Relaxed surfaces of GaGe2 (I41/amd)

Miller indices refer to the conventional cell with roughly a = 4.0 Å, c = 17.1 Å. A slab's termination, or an adsorbate's site, needn't be the most stable one. Unless it was free, the lattice is the bulk crystal's, which may come from another functional.

A (105) slab (10 Ga and 20 Ge atoms), relaxed in r2SCAN with the first 12 atoms held:
30
Lattice="3.933 0 0 -1.9665 13.3021 0 0 0 27.3739" pbc="T T F"
Ge 1.967 7.069 11.417
Ga 1.967 4.581 11.606
Ga 0 10.505 12.268
Ge 0 8.017 12.457
Ge 0 0.639 13.119
Ge 1.967 11.54 13.403
Ge 1.967 4.162 14.066
Ga 1.967 1.674 14.255
Ga 0 7.598 14.917
Ge 0 5.11 15.106
Ge 1.967 11.034 15.768
Ge 1.967 8.632 16.052
Ge 0.001 3.779 7.919
Ga 1.967 2.242 8.077
Ge 0 6.136 8.3
Ga 1.967 7.395 8.902
Ge 1.964 9.833 9.03
Ga 1.966 0.2 9.521
Ge -0.002 11.041 9.747
Ge 0 3.56 10.443
Ge -0.001 1.107 10.752
Ge 1.966 1.157 16.606
Ga 0 12.021 16.954
Ga 0.001 4.563 17.641
Ge 0 2.045 17.751
Ge 1.967 5.778 18.369
Ge 1.967 8.186 18.487
Ga 0.001 9.505 18.972
Ge 1.966 13.207 19.167
Ge 0 11.841 19.662
